Relaxed point defects in Li4Cs8SbAs3Ge12 (R3)

Each is one defect in a periodic cell, named by the atoms that it adds and removes. Nearby atoms may have rearranged, and its site needn't be the most stable one. Unless it was free, the lattice is the bulk crystal's, which may come from another functional.

Li in place of one Ge atom (As6Cs16Ge23Li9Sb2, charge +2, atomic moments summing to 0.4 μB), relaxed in r2SCAN:
56
Lattice="-6.8045 -11.7858 0 -13.609 0 0 0 -7.8572 -11.1943" pbc="T T T"
Ge -9.031 -13.063 -11.047
Cs -13.79 -15.857 -10.091
Cs -3.333 -9.82 -9.92
Cs -6.747 -15.727 -9.769
Cs -10.212 -9.818 -9.76
Ge -17.02 -13.724 -9.63
Ge -6.857 -7.892 -9.641
Sb -13.593 -7.839 -9.593
Ge -10.63 -14.145 -9.337
Cs -13.698 -11.686 -8.456
Cs -3.387 -6.125 -8.466
Cs -17.063 -17.697 -8.447
Cs -6.462 -11.606 -8.441
Li -9.298 -13.079 -7.404
Li -17.142 -13.767 -7.022
Li -6.747 -7.966 -7.007
Li -13.637 -7.836 -6.836
Li -11.705 -14.673 -6.648
Ge -14.675 -14.944 -6.407
Ge -6.981 -5.375 -6.25
As -19.376 -14.941 -6.113
Ge -16.961 -11.317 -6.095
Ge -15.718 -9.152 -6.068
Ge -8.952 -9.179 -6.119
As -4.61 -9.132 -6.073
Ge -11.461 -9.002 -6.062
Ge -13.701 -5.367 -6.061
Ge -8.312 -15.072 -6
As -10.412 -11.275 -5.987
Cs -6.77 -11.792 -4.312
Sb -6.427 -3.8 -4.185
Cs -13.617 -11.648 -4.108
Cs -3.254 -6.123 -4.097
Ge -16.998 -9.896 -4.008
Ge -10.16 -9.771 -3.987
Cs -10.381 -5.907 -4.033
Ge -13.699 -3.886 -3.987
Cs -13.625 -7.908 -2.768
Cs -6.76 -7.924 -2.755
Cs -17.083 -13.693 -2.741
Cs -10.116 -13.665 -2.7
Li -17.02 -9.755 -1.385
Li -10.321 -9.843 -1.348
Li -13.581 -3.979 -1.339
Li -6.94 -4.037 -1.207
Ge -19.171 -11.05 -0.688
Ge -8.089 -11.028 -0.668
Ge -13.635 -1.443 -0.667
Ge -14.957 -11.136 -0.506
As -12.438 -11.146 -0.531
As -17.079 -7.305 -0.484
Ge -15.79 -5.158 -0.516
Ge -4.698 -5.127 -0.52
Ge -6.874 -1.522 -0.506
Ge -10.21 -7.374 -0.365
As -11.505 -5.207 -0.246

Li in place of one Ge atom (As6Cs16Ge23Li9Sb2, charge -2, atomic moments summing to 0.3 μB), relaxed in r2SCAN:
56
Lattice="-6.8045 -11.7858 0 -13.609 0 0 0 -7.8572 -11.1943" pbc="T T T"
Cs -13.528 -15.744 -9.936
Cs -10.208 -9.952 -9.908
Cs -3.365 -9.842 -9.858
Ge -16.931 -13.735 -9.564
Sb -13.56 -7.948 -9.624
Ge -6.859 -7.862 -9.64
Ge -10.166 -13.826 -9.526
Cs -6.689 -15.79 -9.439
Cs -13.55 -11.792 -8.409
Cs -10.247 -5.868 -8.356
Cs -10.076 -17.63 -8.342
Cs -6.806 -11.909 -8.341
Li -17.2 -13.799 -6.959
Li -6.76 -7.888 -6.989
Li -10.115 -13.683 -6.918
Li -13.635 -7.474 -6.844
Ge -12.346 -14.957 -6.289
Ge -14.889 -14.938 -6.293
Ge -6.812 -5.351 -6.343
Ge -16.931 -11.229 -6.194
Ge -15.655 -9.054 -6.167
As -10.267 -11.139 -6.134
Ge -11.552 -8.968 -6.127
Ge -9.021 -8.966 -6.132
As -4.565 -9.041 -6.138
Ge -8.139 -14.915 -5.957
As -19.218 -14.85 -5.912
Ge -13.664 -5.211 -5.476
Cs -6.782 -11.589 -4.448
Cs -13.539 -11.769 -4.266
Cs -10.225 -5.855 -4.233
Cs -3.333 -5.916 -4.233
Ge -16.92 -9.811 -4.091
Ge -10.246 -9.724 -4.056
Sb -6.801 -3.964 -4.028
Li -13.607 -3.295 -3.715
Cs -16.996 -13.73 -2.901
Cs -10.242 -13.741 -2.82
Cs -13.579 -7.856 -2.793
Cs -6.792 -7.918 -2.632
Li -10.199 -9.894 -1.399
Li -17.093 -9.811 -1.445
Li -6.814 -3.956 -1.253
Li -13.524 -4.181 -1.055
Ge -13.625 -1.664 -1.143
Ge -19.168 -11.281 -0.79
Ge -8.076 -11.277 -0.743
As -11.35 -5.289 -0.59
Ge -14.933 -11.064 -0.529
As -12.413 -11.085 -0.515
Ge -15.778 -5.23 -0.541
Ge -6.861 -1.458 -0.517
Ge -10.096 -7.455 -0.376
As -17.071 -7.371 -0.39
Ge -8.859 -5.274 -0.382
Ge -4.675 -5.174 -0.41

Li in place of one Sb atom (As6Cs16Ge24Li9Sb, charge +2), loosely relaxed in r2SCAN:
56
Lattice="-6.8045 -11.7858 0 -13.609 0 0 0 -7.8572 -11.1943" pbc="T T T"
Ge -13.537 -7.719 -10.28
Cs -6.774 -15.613 -9.864
Cs -10.127 -9.903 -9.906
Cs -3.561 -9.893 -9.871
Cs -13.525 -15.726 -9.709
Ge -10.16 -13.763 -9.642
Ge -16.987 -13.705 -9.644
Ge -6.826 -7.836 -9.641
Cs -10.203 -17.673 -8.52
Cs -13.553 -11.823 -8.527
Cs -6.822 -11.787 -8.491
Cs -16.918 -17.59 -8.446
Li -13.496 -7.773 -7.784
Li -17.09 -13.786 -7.025
Li -10.212 -13.655 -7.026
Li -6.719 -7.88 -7.018
Ge -15.595 -9.154 -6.51
Ge -11.471 -8.929 -6.478
Ge -13.686 -5.465 -6.41
Ge -12.328 -14.995 -6.264
Ge -14.867 -14.947 -6.271
Ge -6.82 -5.378 -6.264
Ge -8.105 -15.07 -6.165
Ge -16.919 -11.256 -6.192
As -10.336 -11.137 -6.173
Ge -8.981 -9.017 -6.171
As -4.472 -9.006 -6.187
As -19.185 -15.148 -6.137
Li -13.601 -7.886 -5.281
Cs -6.807 -11.834 -4.569
Cs -13.518 -11.804 -4.28
Cs -10.183 -5.866 -4.272
Cs -3.397 -5.926 -4.274
Ge -16.674 -9.702 -4.231
Ge -10.447 -9.595 -4.206
Ge -13.67 -4.217 -4.167
Sb -6.789 -3.921 -4.005
Cs -10.22 -13.772 -2.955
Cs -16.957 -13.785 -2.921
Cs -6.85 -7.8 -2.896
Cs -13.516 -7.776 -2.236
Li -10.324 -9.749 -1.58
Li -16.662 -9.53 -1.647
Li -13.542 -3.995 -1.547
Li -6.805 -3.895 -1.278
Ge -8.134 -11.125 -0.96
Ge -13.738 -1.449 -0.873
Ge -14.895 -11.051 -0.51
As -12.369 -11.07 -0.508
As -17.053 -7.287 -0.508
Ge -10.157 -7.338 -0.521
Ge -8.906 -5.174 -0.527
Ge -15.742 -5.117 -0.522
As -11.404 -5.145 -0.505
Ge -4.651 -5.1 -0.54
Ge -6.833 -1.427 -0.537

Li in place of one Sb atom (As6Cs16Ge24Li9Sb, charge -4), relaxed in r2SCAN:
56
Lattice="-6.8045 -11.7858 0 -13.609 0 0 0 -7.8572 -11.1943" pbc="T T T"
Cs -13.552 -15.746 -9.96
Cs -6.711 -15.844 -9.851
Cs -10.219 -9.871 -9.865
Cs -3.273 -9.769 -9.806
Ge -10.205 -13.837 -9.642
Ge -16.917 -13.691 -9.587
Ge -6.851 -7.808 -9.643
Li -13.373 -7.923 -9.535
Cs -13.541 -11.704 -8.42
Cs -3.315 -5.972 -8.371
Cs -10.257 -5.933 -8.419
Cs -6.776 -11.807 -8.293
Li -10.2 -13.637 -6.984
Li -6.772 -7.91 -6.977
Li -17.148 -13.73 -6.938
Li -13.688 -7.829 -6.884
Ge -14.91 -14.953 -6.268
Ge -12.371 -14.95 -6.276
Ge -6.839 -5.365 -6.292
As -19.239 -15.089 -6.229
Ge -11.533 -8.974 -6.209
Ge -8.137 -15.018 -6.056
Ge -16.946 -11.274 -6.116
As -10.296 -11.164 -6.117
Ge -15.708 -9.045 -6.133
Ge -9.012 -8.995 -6.089
Ge -13.801 -5.487 -6.131
As -4.613 -9.11 -6.036
Cs -13.521 -11.758 -4.233
Cs -3.377 -5.971 -4.169
Cs -10.242 -5.905 -4.249
Cs -6.755 -11.852 -4.112
Ge -13.559 -3.951 -4.054
Ge -16.912 -9.861 -3.996
Ge -10.174 -9.807 -4
Sb -6.803 -3.933 -3.995
Cs -13.59 -7.847 -2.897
Cs -17.211 -13.633 -2.738
Cs -9.972 -13.599 -2.726
Cs -6.861 -8.164 -2.747
Li -10.114 -9.98 -1.398
Li -17.206 -9.818 -1.377
Li -13.547 -3.775 -1.419
Li -6.812 -3.931 -1.212
Ge -19.225 -11.057 -0.64
As -12.389 -11.103 -0.53
Ge -14.946 -11.036 -0.534
Ge -10.202 -7.426 -0.533
As -17.037 -7.28 -0.452
Ge -8.879 -5.289 -0.484
Ge -15.694 -5.153 -0.506
As -11.4 -5.176 -0.534
Ge -6.885 -1.452 -0.48
Ge -13.671 -1.434 -0.545
Ge -4.611 -5.054 -0.434
Ge -8.117 -11.039 -0.159

Li in place of one Sb atom (As6Cs16Ge24Li9Sb, charge +1, atomic moments summing to 0.4 μB), loosely relaxed in r2SCAN:
56
Lattice="-6.8045 -11.7858 0 -13.609 0 0 0 -7.8572 -11.1943" pbc="T T T"
Ge -19.385 -19.087 -10.867
Cs -6.732 -15.611 -9.962
Cs -10.1 -9.943 -9.93
Cs -3.451 -9.831 -9.917
Cs -13.555 -15.735 -9.806
Ge -10.19 -13.801 -9.653
Ge -16.979 -13.681 -9.635
Ge -6.845 -7.851 -9.626
Cs -10.207 -17.689 -8.557
Cs -13.571 -11.811 -8.521
Cs -16.86 -17.574 -8.435
Cs -6.799 -11.788 -8.438
Li -13.305 -7.708 -8.251
Li -17.085 -13.774 -7.009
Li -10.233 -13.643 -7.033
Li -6.747 -7.877 -7.002
Ge -11.484 -8.936 -6.494
Ge -13.699 -5.413 -6.531
Ge -15.68 -9.143 -6.354
Ge -12.327 -14.99 -6.252
As -19.215 -15.109 -6.153
Ge -8.132 -15.042 -6.18
Ge -14.866 -14.944 -6.246
As -10.346 -11.14 -6.16
Ge -9 -9.023 -6.153
Ge -6.814 -5.37 -6.247
Ge -16.981 -11.275 -6.114
As -4.567 -9.06 -6.111
Li -13.615 -7.799 -5.547
Cs -6.815 -11.793 -4.474
Cs -3.414 -5.952 -4.258
Cs -13.554 -11.812 -4.248
Ge -10.473 -9.599 -4.19
Cs -10.174 -5.866 -4.25
Ge -13.69 -4.261 -4.213
Ge -16.828 -9.763 -4.093
Sb -6.779 -3.919 -3.979
Cs -10.145 -13.698 -2.855
Cs -17.063 -13.743 -2.826
Cs -6.808 -7.953 -2.834
Cs -13.643 -7.892 -2.375
Li -10.278 -9.853 -1.503
Li -13.561 -3.922 -1.528
Li -17.137 -9.827 -1.27
Li -6.826 -3.924 -1.247
Ge -13.638 -1.341 -0.771
Ge -8.107 -11.098 -0.734
Ge -14.949 -11.08 -0.489
As -12.429 -11.081 -0.52
Ge -10.208 -7.381 -0.534
As -17.024 -7.276 -0.493
As -11.441 -5.183 -0.521
Ge -8.939 -5.222 -0.535
Ge -15.733 -5.117 -0.527
Ge -4.639 -5.088 -0.526
Ge -6.859 -1.454 -0.501

Li in place of one Sb atom (As6Cs16Ge24Li9Sb, charge -1, atomic moments summing to 0.3 μB), relaxed in r2SCAN:
56
Lattice="-6.8045 -11.7858 0 -13.609 0 0 0 -7.8572 -11.1943" pbc="T T T"
Cs -13.581 -15.735 -9.918
Cs -6.709 -15.626 -9.886
Cs -3.51 -9.892 -9.888
Cs -10.215 -9.863 -9.803
Ge -16.944 -13.73 -9.697
Ge -6.896 -7.819 -9.655
Ge -10.216 -13.774 -9.645
Li -13.642 -7.902 -9.321
Cs -10.218 -17.678 -8.493
Cs -16.984 -17.647 -8.456
Cs -13.61 -11.847 -8.486
Cs -6.826 -11.786 -8.329
Li -17.098 -13.788 -7.052
Li -10.229 -13.649 -7.016
Li -6.731 -7.894 -7.02
Li -13.549 -7.873 -6.37
Ge -14.89 -14.969 -6.28
Ge -12.357 -14.987 -6.31
Ge -15.7 -9.202 -6.335
Ge -13.693 -5.361 -6.302
Ge -6.828 -5.381 -6.302
Ge -11.366 -9.047 -6.162
As -19.215 -15.029 -6.131
Ge -8.126 -14.968 -6.106
Ge -17.003 -11.324 -6.109
As -4.582 -9.104 -6.123
As -10.162 -11.228 -6.019
Ge -8.861 -9.084 -6.021
Cs -13.498 -11.795 -4.26
Cs -3.367 -5.963 -4.274
Cs -10.193 -5.888 -4.249
Cs -6.716 -11.824 -4.085
Ge -16.843 -9.794 -4.097
Ge -13.649 -4.041 -4.091
Ge -10.182 -9.763 -3.98
Sb -6.773 -3.937 -4.019
Cs -10.067 -13.683 -2.738
Cs -6.788 -8 -2.718
Cs -13.575 -7.878 -2.662
Cs -10.321 -1.899 -2.682
Li -17.202 -9.832 -1.419
Li -13.57 -3.787 -1.417
Li -10.189 -9.912 -1.339
Li -6.817 -3.922 -1.249
Ge -8.028 -11.086 -0.581
Ge -14.961 -11.031 -0.551
As -16.996 -7.302 -0.574
Ge -15.709 -5.144 -0.592
Ge -4.624 -5.121 -0.564
As -12.426 -11.086 -0.525
Ge -10.204 -7.375 -0.518
As -11.449 -5.176 -0.533
Ge -8.941 -5.207 -0.511
Ge -6.906 -1.437 -0.513
Ge -13.777 -1.476 -0.192
Ge -19.205 -10.958 -0.111

Li in place of one As atom (As5Cs16Ge24Li9Sb2, charge +2), loosely relaxed in r2SCAN:
56
Lattice="-6.8045 -11.7858 0 -13.609 0 0 0 -7.8572 -11.1943" pbc="T T T"
Ge -10.222 -15.196 -11.116
Cs -10.179 -9.664 -9.969
Cs -13.646 -15.728 -9.892
Cs -3.368 -9.962 -9.873
Cs -6.712 -15.681 -9.843
Ge -16.989 -13.722 -9.61
Sb -13.571 -7.83 -9.575
Ge -6.848 -7.85 -9.614
Ge -10.082 -13.264 -9.412
Cs -13.719 -11.738 -8.478
Cs -3.471 -6.427 -8.528
Cs -16.974 -17.593 -8.449
Cs -6.646 -11.705 -8.409
Li -10.19 -15.234 -7.641
Li -17.13 -13.75 -6.977
Li -6.731 -7.839 -6.972
Li -13.685 -7.727 -6.819
Li -10.249 -12.716 -6.678
Ge -6.539 -5.184 -6.375
Ge -14.856 -14.932 -6.287
As -19.37 -14.9 -6.157
Ge -12.355 -14.568 -6.198
Ge -14.035 -5.123 -6.231
Ge -16.968 -11.294 -6.065
Ge -15.72 -9.129 -6.076
Ge -8.996 -9.12 -6.085
As -4.622 -9.121 -6.063
Ge -11.424 -9.102 -6.04
Ge -8.235 -14.557 -5.922
Cs -6.623 -11.706 -4.184
Cs -3.385 -5.967 -4.194
Cs -13.687 -11.702 -4.076
Cs -10.288 -5.591 -4.132
Ge -16.977 -9.826 -3.999
Ge -10.173 -9.758 -4.05
Ge -13.752 -3.855 -4.047
Sb -6.709 -3.875 -4.024
Cs -17.011 -13.649 -2.773
Cs -13.671 -7.804 -2.708
Cs -6.748 -7.838 -2.747
Cs -3.405 -1.945 -2.631
Li -17.012 -9.727 -1.381
Li -13.561 -3.93 -1.368
Li -10.264 -9.746 -1.272
Li -6.836 -3.91 -1.241
Ge -19.162 -11.012 -0.659
Ge -13.618 -1.412 -0.661
Ge -8.08 -11.008 -0.636
As -12.391 -11.076 -0.484
Ge -14.9 -11.021 -0.484
As -17.023 -7.282 -0.484
Ge -15.754 -5.135 -0.499
Ge -4.665 -5.119 -0.491
Ge -6.854 -1.434 -0.491
Ge -8.95 -5.232 -0.448
As -11.468 -5.188 -0.307

Li in place of one As atom (As5Cs16Ge24Li9Sb2, charge -2), relaxed in r2SCAN:
56
Lattice="-6.8045 -11.7858 0 -13.609 0 0 0 -7.8572 -11.1943" pbc="T T T"
Cs -13.559 -15.675 -9.941
Cs -6.743 -15.672 -9.813
Cs -10.175 -9.87 -9.766
Cs -3.427 -9.789 -9.793
Ge -10.124 -13.672 -9.657
Ge -16.979 -13.691 -9.586
Sb -13.604 -7.816 -9.553
Ge -6.86 -7.783 -9.538
Cs -13.629 -11.687 -8.397
Cs -6.782 -11.729 -8.361
Cs -3.418 -5.931 -8.436
Cs -10.204 -6.018 -8.269
Li -10.129 -14.109 -7.224
Li -17.114 -13.727 -6.956
Li -6.947 -7.872 -6.86
Li -13.493 -7.837 -6.745
Ge -6.669 -5.256 -6.353
Ge -14.884 -14.926 -6.27
Ge -12.362 -14.716 -6.194
Ge -8.952 -9.439 -6.231
As -19.198 -15.031 -6.059
Ge -17.007 -11.228 -6.109
Ge -11.525 -9.234 -6.106
Ge -15.735 -9.064 -6.088
As -4.65 -9.042 -6.091
Ge -13.733 -5.35 -6.1
Ge -8.095 -14.857 -5.986
Li -10.398 -11.529 -6.027
Cs -10.153 -6.144 -4.366
Cs -6.779 -11.761 -4.312
Cs -3.356 -5.945 -4.191
Cs -13.613 -11.719 -4.144
Ge -10.222 -9.924 -4.039
Ge -17.015 -9.805 -4.027
Ge -13.629 -3.959 -3.989
Sb -6.791 -3.915 -4.001
Cs -6.964 -7.966 -2.909
Cs -13.392 -7.878 -2.904
Cs -10.257 -2.015 -2.794
Cs -10.188 -13.676 -2.702
Li -10.316 -9.784 -1.534
Li -17.04 -9.722 -1.392
Li -13.562 -3.931 -1.348
Li -6.81 -3.866 -1.229
Ge -19.209 -11.016 -0.667
Ge -8.138 -11 -0.644
Ge -8.906 -5.238 -0.597
Ge -13.672 -1.409 -0.635
As -12.421 -11.045 -0.45
Ge -10.193 -7.386 -0.497
As -11.412 -5.182 -0.525
Ge -15.745 -5.124 -0.478
Ge -4.653 -5.088 -0.467
Ge -14.942 -11.02 -0.433
As -17.044 -7.276 -0.449
Ge -6.874 -1.409 -0.4

Li in place of one As atom (As5Cs16Ge24Li9Sb2, charge +1, atomic moments summing to 0.3 μB), relaxed in r2SCAN:
56
Lattice="-6.8045 -11.7858 0 -13.609 0 0 0 -7.8572 -11.1943" pbc="T T T"
Cs -10.172 -9.7 -9.98
Cs -13.627 -15.705 -9.902
Cs -3.397 -9.888 -9.872
Cs -6.692 -15.683 -9.837
Ge -16.989 -13.71 -9.607
Sb -13.584 -7.835 -9.577
Ge -6.859 -7.815 -9.603
Ge -10.135 -13.334 -9.416
Cs -13.74 -11.752 -8.486
Cs -3.44 -6.26 -8.519
Cs -16.992 -17.643 -8.351
Cs -6.695 -11.703 -8.382
Li -10.205 -14.961 -7.441
Li -17.123 -13.735 -6.97
Li -6.784 -7.843 -6.948
Li -13.571 -7.8 -6.803
Li -10.398 -12.106 -6.466
Ge -6.559 -5.184 -6.376
Ge -14.894 -14.951 -6.265
Ge -11.433 -9.36 -6.259
Ge -12.396 -14.57 -6.153
Ge -13.962 -5.186 -6.182
As -19.284 -14.971 -6.113
Ge -16.972 -11.264 -6.081
Ge -15.717 -9.102 -6.084
As -4.62 -9.084 -6.068
Ge -9.019 -9.1 -6.044
Ge -8.151 -14.598 -5.93
Cs -6.617 -11.725 -4.206
Cs -3.373 -5.957 -4.181
Cs -10.274 -5.871 -4.18
Cs -13.673 -11.717 -4.113
Ge -10.121 -9.985 -4.08
Ge -16.972 -9.817 -4.009
Ge -13.697 -3.886 -4.019
Sb -6.768 -3.915 -4.004
Cs -17.016 -13.761 -2.823
Cs -13.562 -7.855 -2.78
Cs -6.832 -7.85 -2.779
Cs -3.388 -1.936 -2.686
Li -10.266 -9.764 -1.382
Li -17.027 -9.724 -1.391
Li -13.56 -3.937 -1.361
Li -6.833 -3.886 -1.221
Ge -19.176 -11.011 -0.669
Ge -13.627 -1.41 -0.669
Ge -8.097 -11.007 -0.645
Ge -14.908 -10.999 -0.489
As -12.399 -11.049 -0.471
As -17.039 -7.286 -0.469
Ge -15.756 -5.148 -0.506
Ge -4.667 -5.114 -0.489
Ge -6.859 -1.406 -0.481
As -11.449 -5.169 -0.35
Ge -8.935 -5.19 -0.422
Ge -10.198 -7.323 -0.039

Li in place of one As atom (As5Cs16Ge24Li9Sb2, charge -1, atomic moments summing to 0.4 μB), relaxed in r2SCAN:
56
Lattice="-6.8045 -11.7858 0 -13.609 0 0 0 -7.8572 -11.1943" pbc="T T T"
Cs -13.565 -15.674 -9.923
Cs -10.191 -9.8 -9.86
Cs -6.747 -15.68 -9.816
Cs -3.404 -9.825 -9.812
Ge -16.98 -13.692 -9.575
Ge -10.117 -13.577 -9.614
Sb -13.597 -7.819 -9.56
Ge -6.848 -7.792 -9.562
Cs -3.418 -6.055 -8.483
Cs -13.649 -11.708 -8.417
Cs -6.775 -11.708 -8.363
Cs -10.204 -5.965 -8.312
Li -10.22 -14.442 -7.285
Li -17.137 -13.712 -6.951
Li -6.888 -7.867 -6.892
Li -13.491 -7.821 -6.755
Ge -6.646 -5.239 -6.352
Ge -14.954 -14.981 -6.247
Ge -12.458 -14.659 -6.158
Ge -11.488 -9.302 -6.225
As -19.228 -15.015 -6.083
Li -10.31 -11.611 -6.104
Ge -16.986 -11.23 -6.095
Ge -8.988 -9.229 -6.126
Ge -15.722 -9.063 -6.086
As -4.633 -9.049 -6.088
Ge -13.811 -5.3 -6.123
Ge -8.111 -14.772 -5.961
Cs -6.708 -11.751 -4.26
Cs -10.22 -6.108 -4.309
Cs -3.375 -5.941 -4.18
Cs -13.618 -11.713 -4.131
Ge -10.163 -10.046 -4.064
Ge -16.997 -9.794 -4.019
Ge -13.646 -3.935 -3.996
Sb -6.819 -3.947 -3.986
Cs -13.432 -7.901 -2.884
Cs -6.928 -7.945 -2.867
Cs -10.242 -1.999 -2.805
Cs -3.391 -1.912 -2.686
Li -10.293 -9.755 -1.524
Li -17.034 -9.716 -1.388
Li -13.559 -3.935 -1.352
Li -6.802 -3.859 -1.22
Ge -19.195 -11.017 -0.662
Ge -8.124 -11.004 -0.651
Ge -8.908 -5.21 -0.573
Ge -13.657 -1.41 -0.641
As -11.418 -5.181 -0.501
Ge -15.749 -5.13 -0.472
Ge -4.658 -5.098 -0.461
Ge -14.919 -11.005 -0.45
As -12.399 -11.034 -0.449
Ge -10.172 -7.364 -0.403
As -17.038 -7.276 -0.436
Ge -6.856 -1.397 -0.435

Li in place of one As atom (As5Cs16Ge24Li9Sb2, charge -3, atomic moments summing to 0.3 μB), relaxed in r2SCAN:
56
Lattice="-6.8045 -11.7858 0 -13.609 0 0 0 -7.8572 -11.1943" pbc="T T T"
Cs -13.576 -15.71 -9.923
Cs -6.75 -15.689 -9.814
Cs -3.419 -9.783 -9.804
Cs -10.174 -9.892 -9.704
Ge -16.965 -13.674 -9.59
Ge -10.138 -13.713 -9.581
Sb -13.615 -7.829 -9.565
Ge -6.848 -7.813 -9.558
Cs -10.235 -17.628 -8.392
Cs -13.556 -11.721 -8.361
Cs -6.82 -11.748 -8.344
Cs -10.21 -6.067 -8.206
Li -10.213 -13.92 -7.098
Li -17.118 -13.749 -6.959
Li -6.911 -7.87 -6.862
Li -13.482 -7.84 -6.748
Ge -14.916 -14.986 -6.281
Ge -12.385 -14.856 -6.297
Ge -6.762 -5.347 -6.341
Ge -8.908 -9.272 -6.171
As -19.229 -15.021 -6.089
Li -10.223 -11.4 -6.075
Ge -16.982 -11.256 -6.093
Ge -11.487 -9.192 -6.105
Ge -15.707 -9.091 -6.082
As -4.625 -9.068 -6.081
Ge -13.729 -5.363 -6.113
Ge -8.138 -14.876 -6.045
Cs -6.813 -11.761 -4.337
Cs -10.16 -6.101 -4.343
Cs -13.487 -11.769 -4.249
Cs -3.369 -5.961 -4.201
Ge -16.984 -9.83 -4.013
Ge -10.184 -9.842 -4.027
Ge -13.669 -3.933 -4.021
Sb -6.79 -3.938 -4.024
Cs -13.378 -7.879 -2.91
Cs -7.012 -7.939 -2.924
Cs -10.185 -13.65 -2.806
Cs -10.241 -2.006 -2.796
Li -10.33 -9.768 -1.528
Li -17.047 -9.727 -1.372
Li -13.561 -3.925 -1.373
Li -6.83 -3.906 -1.247
Ge -19.223 -10.996 -0.673
Ge -8.154 -10.995 -0.659
Ge -13.682 -1.401 -0.664
As -12.423 -11.07 -0.476
Ge -10.236 -7.373 -0.471
Ge -8.928 -5.233 -0.525
Ge -15.741 -5.131 -0.496
Ge -4.648 -5.097 -0.479
Ge -14.948 -11.053 -0.444
As -17.052 -7.295 -0.426
As -11.431 -5.154 -0.438
Ge -6.873 -1.438 -0.426

Ge in place of one Cs atom (As6Cs15Ge25Li8Sb2, charge +1), relaxed in r2SCAN:
56
Lattice="-6.8045 -11.7858 0 -13.609 0 0 0 -7.8572 -11.1943" pbc="T T T"
Ge -1.689 -9.852 -10.948
Cs -13.604 -15.699 -9.892
Cs -10.011 -10.109 -9.673
Cs -6.763 -15.448 -9.648
Ge -10.214 -13.876 -9.611
Ge -17.011 -13.655 -9.581
Ge -6.993 -7.782 -9.621
Sb -13.641 -8.048 -9.536
Cs -6.222 -11.385 -8.58
Cs -3.555 -6.239 -8.461
Cs -17.013 -17.638 -8.349
Cs -13.69 -11.895 -8.169
Li -10.218 -13.713 -7.01
Li -6.807 -7.926 -6.967
Li -17.116 -13.766 -6.935
Li -13.678 -7.887 -6.617
Ge -14.915 -15.001 -6.266
Ge -12.375 -15.049 -6.282
Ge -6.87 -5.42 -6.277
As -19.223 -15.046 -6.055
Ge -8.142 -15.02 -6.082
Ge -11.497 -9.092 -6.058
Ge -8.981 -9.126 -6.075
Ge -13.68 -5.401 -6.058
Ge -17.014 -11.291 -5.982
As -10.279 -11.27 -6.044
As -4.657 -9.103 -5.975
Ge -15.778 -9.138 -5.88
Cs -6.831 -11.845 -4.527
Cs -10.252 -5.943 -4.208
Cs -3.393 -5.949 -4.222
Cs -13.628 -11.746 -4.141
Ge -10.197 -9.843 -3.987
Sb -6.828 -3.973 -4.001
Ge -13.688 -3.915 -3.994
Ge -17.136 -9.916 -3.872
Cs -10.415 -13.766 -2.911
Cs -10.106 -2.05 -2.917
Cs -6.829 -7.811 -2.835
Cs -13.669 -7.818 -2.709
Li -10.515 -9.842 -1.419
Li -17.002 -9.532 -1.359
Li -13.496 -4.033 -1.39
Li -6.878 -3.877 -1.243
Ge -13.089 -1.352 -0.812
Ge -8.245 -11.308 -0.641
Ge -15.157 -11.076 -0.467
As -12.64 -10.975 -0.516
Ge -19.394 -10.697 -0.51
Ge -10.132 -7.444 -0.495
As -16.933 -7.145 -0.51
As -11.423 -5.278 -0.498
Ge -8.922 -5.254 -0.468
Ge -4.685 -5.042 -0.451
Ge -6.967 -1.389 -0.495
Ge -15.813 -4.76 -0.322

Ge in place of one Cs atom (As6Cs15Ge25Li8Sb2, charge +3), relaxed in r2SCAN:
56
Lattice="-6.8045 -11.7858 0 -13.609 0 0 0 -7.8572 -11.1943" pbc="T T T"
Ge -9.287 -13.07 -11.135
Ge -7.117 -9.002 -11.048
Ge -12.306 -16.43 -10.857
Cs -6.815 -15.755 -9.699
Ge -17.013 -13.684 -9.693
Cs -10.302 -9.827 -9.717
Cs -3.395 -9.742 -9.743
Ge -10.806 -14.458 -9.576
Sb -13.566 -7.878 -9.568
Ge -6.495 -6.933 -9.618
Cs -16.777 -17.475 -8.554
Cs -13.68 -12.086 -8.533
Cs -6.772 -11.809 -8.229
Cs -3.231 -6.002 -8.09
Li -17.095 -13.789 -6.994
Li -10.193 -13.731 -6.982
Li -6.671 -7.908 -7.042
Li -13.598 -7.853 -6.824
Ge -14.808 -15.025 -6.214
As -10.232 -11.222 -6.213
Ge -8.882 -9.08 -6.203
Ge -11.408 -9.028 -6.176
As -19.207 -14.996 -6.072
Ge -8.111 -15.008 -6.078
Ge -16.94 -11.325 -6.094
As -4.61 -9.157 -6.103
Ge -15.717 -9.144 -6.086
Ge -13.633 -5.378 -6.081
Ge -12.366 -14.923 -5.915
Ge -6.91 -5.436 -5.885
Cs -6.721 -11.832 -4.309
Cs -13.535 -11.652 -4.317
Cs -10.332 -5.917 -4.286
Cs -3.371 -5.968 -4.202
Ge -10.074 -9.828 -4.133
Ge -16.988 -9.877 -4.029
Ge -13.637 -3.931 -4.013
Sb -6.8 -3.93 -3.665
Cs -10.087 -13.688 -2.878
Cs -6.777 -7.982 -2.868
Cs -13.748 -7.782 -2.936
Cs -17.062 -13.679 -2.767
Li -10.172 -9.966 -1.534
Li -17.015 -9.612 -1.447
Li -13.639 -4.005 -1.411
Li -7.18 -3.73 -0.874
As -12.292 -11.232 -0.727
Ge -7.966 -11.097 -0.735
Ge -10.035 -7.47 -0.715
Ge -19.071 -11.029 -0.589
Ge -16.015 -4.986 -0.615
Ge -4.905 -4.932 -0.597
Ge -13.548 -1.503 -0.606
Ge -14.718 -10.633 -0.516
As -17.403 -7.143 -0.547
As -11.704 -5.595 -0.49
